Relaxed point defects in CsCdN3O6 (R3)

Each is one defect in a periodic cell, named by the atoms that it adds and removes. Nearby atoms may have rearranged, and its site needn't be the most stable one. Unless it was free, the lattice is the bulk crystal's, which may come from another functional.

Cs in place of one O atom (Cd8Cs9N24O47, charge +1), relaxed in r2SCAN+rVV10:
88
Lattice="7.6546 4.4194 6.1977 -7.6546 4.4194 6.1977 0 -8.8387 6.1977" pbc="T T T"
Cs -1.046 1.815 2.604
O 1.745 -0.094 2.663
O -0.866 -1.392 2.783
O 1.96 -1.882 3.809
O -2.56 -0.644 3.852
Cd 0.278 -0.278 4.537
O -2.039 2.064 5.497
O -0.941 -2.876 5.739
O -4.774 0.643 5.742
O -1.025 -5.921 5.791
O 1.744 -4.482 5.791
O 2.968 0.735 5.808
N -1.45 0.991 5.819
O 5.626 2.111 5.83
O -4.672 3.701 5.768
N -0.154 -1.935 6.019
N 1.723 0.872 5.953
O 3.042 3.828 5.957
Cs 3.82 -2.285 6.3
O 1.613 -6.345 6.822
O -1.883 0.414 6.837
O -3.108 4.66 6.84
O -2.675 -5.186 6.924
O 5.689 0.274 6.909
O -6.366 1.461 6.9
O 1.328 1.579 6.897
O 0.605 -2.095 7.002
O 4.621 4.793 7.009
Cd -0.056 -4.359 7.345
Cd -3.782 2.125 7.336
Cd 3.896 2.227 7.47
O -0.809 5.812 8.634
O -0.935 2.821 8.718
O -4.849 -3.692 8.804
O -4.715 -0.66 8.834
O 3.041 -0.59 8.821
O 1.682 4.275 8.816
N -1.703 -3.462 8.949
O -2.166 -2.292 8.858
O 5.571 -2.308 8.859
N -3.961 0.343 9.008
N -2.168 2.911 8.965
N -5.333 3.211 9.009
N 2.275 3.18 9.05
N 3.747 0.429 9.054
N 5.521 3.048 9.135
Cs -0.016 -0.054 9.303
Cs 7.62 -0.045 9.288
Cs -3.608 6.463 9.329
O 3.005 -4.034 9.364
N 0.871 -4.893 9.464
N 1.721 -3.875 9.476
O 1.406 -6.09 9.581
O 1.257 -2.702 9.748
O -2.169 -4.173 9.868
O 5.728 -4.076 10.047
O -6.44 -2.911 9.983
O -3.199 0.291 9.994
O 4.512 0.356 10.041
O 1.838 2.524 10.016
O -2.477 3.585 9.975
O 0.433 6.819 10.024
Cd -3.925 -2.218 10.503
Cd 3.784 -2.175 10.465
Cd -0.065 4.306 10.463
O -1.026 -1.556 11.89
O 1.697 -0.058 11.879
O -0.898 1.509 11.907
N -3.96 -4.099 12.135
N -2.264 -1.445 12.107
N 5.371 -1.409 12.123
N -5.482 -1.249 12.135
N 2.194 -1.202 12.063
N -0.178 2.529 12.111
N 1.629 5.16 12.137
N -1.536 5.367 12.15
Cs 0.063 8.659 12.237
Cs -0.01 -4.437 12.309
N 3.757 -3.987 12.289
Cs 3.731 2.184 12.418
O 1.717 -1.852 13.023
O -2.586 -0.73 13.082
O 0.595 2.468 13.089
Cd -0.1 -0.05 13.549
N -0.223 -1.964 15.148
N 1.559 0.8 15.21
N -1.543 0.977 15.243
Cs 3.255 -2.162 15.542

Cd in place of one O atom (Cd9Cs8N24O47, charge -2), loosely relaxed in r2SCAN+rVV10:
88
Lattice="7.6546 4.4194 6.1977 -7.6546 4.4194 6.1977 0 -8.8387 6.1977" pbc="T T T"
O -0.946 -1.513 2.61
O -0.957 1.607 2.647
O 1.731 -0.092 2.664
O 1.836 -1.884 3.813
O -2.52 -0.684 3.792
O 0.583 2.358 3.921
Cd -0.055 0.045 4.29
O -0.7 -2.84 5.479
O 1.876 -4.528 5.594
O -2.069 2.325 5.593
O 2.933 0.677 5.736
O -0.977 -5.862 5.785
N -0.128 -1.736 5.809
O -4.774 0.644 5.759
O 5.605 2.192 5.756
O -4.796 3.58 5.845
O 3.043 3.725 5.812
N -1.554 1.207 5.871
N 1.692 0.786 5.963
Cs -0.016 -8.77 6.247
Cs -3.748 -2.224 6.219
Cs 3.802 -2.245 6.237
Cs 0.101 4.34 6.387
O 0.862 -1.845 6.578
O 1.735 -6.186 6.913
O -2.595 -5.049 6.929
O 5.685 0.414 6.928
O -2.021 0.635 6.885
O 1.397 1.51 6.947
O -6.357 1.435 6.95
O 4.499 4.755 6.986
O -3.373 4.55 7.119
Cd 0.145 -4.274 7.296
Cd 3.832 2.172 7.43
Cd -3.823 2.14 7.461
O -1.597 -1.933 8.069
N -0.633 -2.625 8.577
O 3.012 -3.649 8.815
O 5.572 -2.207 8.873
O -4.662 -0.752 8.901
O 2.931 -0.609 8.878
O -0.945 2.926 8.916
O 1.763 4.352 8.906
O -0.92 5.959 8.887
N 5.468 3.003 9.03
N -0.205 -6.24 9.147
N -3.93 0.271 9.091
N 3.697 0.38 9.058
N -2.195 2.984 9.144
N -5.378 3.198 9.052
N 2.317 3.219 9.1
N 1.803 -3.932 9.197
Cs 3.723 -6.615 9.295
Cs -7.634 -0.028 9.322
Cs 3.698 6.61 9.32
Cs 0.003 0.068 9.354
Cd -1.82 -3.927 9.891
O -6.354 -2.981 9.961
O 4.484 0.302 10.028
O 0.587 6.946 10.018
O 5.652 -3.968 10.074
O -3.177 0.22 10.09
O 1.875 2.565 10.068
O -2.534 3.726 10.092
O 1.434 -3.276 10.213
Cd -3.944 -2.418 10.528
Cd 3.749 -2.213 10.515
Cd -0.02 4.439 10.525
O 1.69 -0.063 11.927
O -0.872 1.602 11.925
O -1.011 -1.685 12.118
N -5.378 -1.263 12.096
N 2.24 -1.187 12.136
N -0.147 2.621 12.136
N 1.638 5.192 12.144
N 3.717 -4.059 12.211
N 5.427 -1.369 12.188
N -1.517 5.483 12.156
N -4.213 -4.159 12.371
N -2.246 -1.549 12.399
O 1.785 -1.848 13.101
O 0.648 2.547 13.096
O -2.494 -0.6 13.193
Cd -0.119 -0.002 13.546
O 2.662 0.611 14.733
N 1.481 0.735 15.125
N -0.227 -1.836 15.266
N -1.559 1.081 15.283

Cd in place of one O atom (Cd9Cs8N24O47, charge -1, atomic moments summing to 0.7 μB), loosely relaxed in r2SCAN+rVV10:
88
Lattice="7.6546 4.4194 6.1977 -7.6546 4.4194 6.1977 0 -8.8387 6.1977" pbc="T T T"
O -0.935 -1.448 2.635
O -1.03 1.768 2.645
O 1.771 -0.103 2.673
Cs 3.717 2.211 3.126
O 1.851 -1.901 3.825
O -2.533 -0.656 3.81
O 0.598 2.638 3.859
Cd -0.041 0.274 4.166
O -0.707 -2.758 5.53
O 1.911 -4.508 5.582
O -0.968 -5.84 5.749
O 2.92 0.707 5.727
O -2.124 2.298 5.654
N -0.053 -1.698 5.774
O -4.774 0.615 5.781
O 5.611 2.191 5.753
O 3.029 3.731 5.799
N 1.679 0.851 5.921
N -1.538 1.202 5.89
O -4.805 3.59 5.902
Cs -0.028 -8.735 6.297
Cs 0.111 4.362 6.38
O 0.845 -1.798 6.641
O 1.785 -6.155 6.92
O 5.67 0.421 6.936
O -1.953 0.58 6.893
O -6.366 1.427 6.945
O 1.377 1.534 6.93
O -2.562 -5.086 6.963
O 4.503 4.72 6.98
O -3.349 4.541 7.147
Cd 0.14 -4.35 7.25
Cd 3.853 2.168 7.438
Cd -3.829 2.105 7.478
O -1.78 -1.955 8.143
N -0.956 -2.82 8.497
O 2.988 -3.673 8.793
O 5.589 -2.231 8.866
O -4.621 -0.806 8.905
O 2.969 -0.679 8.865
O -0.918 2.878 8.915
O 1.736 4.295 8.916
O -0.908 5.945 8.871
N 1.755 -3.662 9.09
N -3.899 0.219 9.088
N 3.698 0.335 9.057
N -2.165 2.949 9.137
N 5.479 3.023 9.063
N -5.361 3.174 9.064
N 2.291 3.165 9.095
N -0.38 -5.961 9.201
Cs -7.625 -0.009 9.308
Cs 0.034 -0.002 9.321
Cs 3.654 6.513 9.332
Cd -1.955 -4.276 9.977
O -6.296 -3.011 9.988
O 4.485 0.264 10.027
O 1.851 2.487 10.042
O 0.584 6.917 10.045
O 5.66 -3.986 10.068
O 1.471 -3.037 10.14
O -3.108 0.158 10.054
O -2.5 3.707 10.073
Cd -3.893 -2.46 10.542
Cd -0.039 4.426 10.537
Cd 3.839 -2.223 10.555
O 1.709 -0.086 11.938
O -0.862 1.559 11.918
O -1.003 -1.597 12.046
N -5.335 -1.238 12.097
N -0.151 2.582 12.137
N 3.725 -4.069 12.201
N 5.443 -1.372 12.196
N 2.259 -1.201 12.165
N 1.634 5.17 12.153
N -1.523 5.481 12.16
N -2.234 -1.457 12.318
N -4.196 -4.169 12.414
Cs -3.823 2.205 12.395
Cs 3.831 2.174 12.352
O 1.789 -1.864 13.118
O 0.627 2.509 13.111
O -2.489 -0.612 13.209
Cd -0.083 -0.014 13.594
O 2.714 0.614 14.734
N 1.538 0.721 15.144
N -0.213 -1.857 15.279
N -1.54 1.059 15.281
